Relaxed crystal structures

BaMgSbH (P3m1), relaxed in r2SCAN+rVV10:
{"group": "P3m1", "cell": {"a": 4.75, "c": 5.179}, "sites": [["Ba", "1a", 0, 0, 0], ["Mg", "1b", "1/3", "2/3", 0.4425], ["Sb", "1c", "2/3", "1/3", 0.5403], ["H", "1b", "1/3", "2/3", 0.0741]]}

Ba2SbH (R-3m), relaxed in r2SCAN+rVV10:
{"group": "R-3m", "cell": {"a": 5.127, "c": 17.207}, "sites": [["Sb", "3a", 0, 0, 0], ["H", "3b", 0, 0, 0.5], ["Ba", "6c", 0, 0, 0.2348]]}

KLaSbH (P4/nmm), relaxed in r2SCAN+rVV10:
{"group": "P4/nmm", "origin": 2, "cell": {"a": 4.918, "c": 9.326}, "sites": [["La", "2a", 0.75, 0.25, 0], ["K", "2c", 0.25, 0.25, 0.3694], ["Sb", "2c", 0.25, 0.25, 0.7581], ["H", "2c", 0.25, 0.25, 0.0825]]}

KAcSbH (P4/nmm), relaxed in r2SCAN+rVV10:
{"group": "P4/nmm", "origin": 2, "cell": {"a": 5.136, "c": 9.325}, "sites": [["Ac", "2a", 0.75, 0.25, 0], ["K", "2c", 0.25, 0.25, 0.373], ["Sb", "2c", 0.25, 0.25, 0.7569], ["H", "2c", 0.25, 0.25, 0.0899]]}

RbAcSbH (P4/nmm), relaxed in r2SCAN+rVV10:
{"group": "P4/nmm", "origin": 2, "cell": {"a": 5.168, "c": 9.658}, "sites": [["Ac", "2a", 0.75, 0.25, 0], ["Rb", "2c", 0.25, 0.25, 0.3738], ["Sb", "2c", 0.25, 0.25, 0.7657], ["H", "2c", 0.25, 0.25, 0.0862]]}

BaCaSbH (P4/nmm), relaxed in r2SCAN+rVV10:
{"group": "P4/nmm", "origin": 2, "cell": {"a": 4.797, "c": 9.455}, "sites": [["Ca", "2a", 0.75, 0.25, 0], ["Ba", "2c", 0.25, 0.25, 0.3481], ["Sb", "2c", 0.25, 0.25, 0.7463], ["H", "2c", 0.25, 0.25, 0.0735]]}

RaCaSbH (P4/nmm), relaxed in r2SCAN+rVV10:
{"group": "P4/nmm", "origin": 2, "cell": {"a": 4.859, "c": 9.684}, "sites": [["Ca", "2a", 0.75, 0.25, 0], ["Ra", "2c", 0.25, 0.25, 0.3488], ["Sb", "2c", 0.25, 0.25, 0.7539], ["H", "2c", 0.25, 0.25, 0.0719]]}

BaYbSbH (P4/nmm), relaxed in r2SCAN+rVV10:
{"group": "P4/nmm", "origin": 2, "cell": {"a": 4.741, "c": 9.383}, "sites": [["Yb", "2a", 0.75, 0.25, 0], ["Ba", "2c", 0.25, 0.25, 0.3483], ["Sb", "2c", 0.25, 0.25, 0.7518], ["H", "2c", 0.25, 0.25, 0.0722]]}

KAlSbH (Pmn21), relaxed in r2SCAN+rVV10:
{"group": "Pmn2_1", "cell": {"a": 4.347, "b": 6.929, "c": 6.769}, "sites": [["Al", "2a", 0, 0.1194, 0], ["Sb", "2a", 0, 0.842, 0.727], ["H", "2a", 0, 0.3297, 0.8855], ["K", "2a", 0, 0.6014, 0.1892]]}

RaYbSbH (P4/nmm), relaxed in r2SCAN+rVV10:
{"group": "P4/nmm", "origin": 2, "cell": {"a": 4.798, "c": 9.625}, "sites": [["Yb", "2a", 0.75, 0.25, 0], ["Ra", "2c", 0.25, 0.25, 0.349], ["Sb", "2c", 0.25, 0.25, 0.76], ["H", "2c", 0.25, 0.25, 0.0709]]}

RaCaSbH (P4/nmm), relaxed in r2SCAN:
{"group": "P4/nmm", "origin": 2, "cell": {"a": 4.888, "c": 9.754}, "sites": [["Ca", "2a", 0.75, 0.25, 0], ["Ra", "2c", 0.25, 0.25, 0.3467], ["Sb", "2c", 0.25, 0.25, 0.7545], ["H", "2c", 0.25, 0.25, 0.0715]]}

RaSrSbH (P4/nmm), relaxed in r2SCAN+rVV10:
{"group": "P4/nmm", "origin": 2, "cell": {"a": 5.014, "c": 9.777}, "sites": [["Sr", "2a", 0.75, 0.25, 0], ["Ra", "2c", 0.25, 0.25, 0.3532], ["Sb", "2c", 0.25, 0.25, 0.7428], ["H", "2c", 0.25, 0.25, 0.0761]]}

Yb2SbH (P4/nmm), relaxed in r2SCAN+rVV10:
{"group": "P4/nmm", "origin": 2, "cell": {"a": 4.474, "c": 8.452}, "sites": [["Yb", "2a", 0.75, 0.25, 0], ["Yb", "2c", 0.25, 0.25, 0.3471], ["Sb", "2c", 0.25, 0.25, 0.7177], ["H", "2c", 0.25, 0.25, 0.083]]}
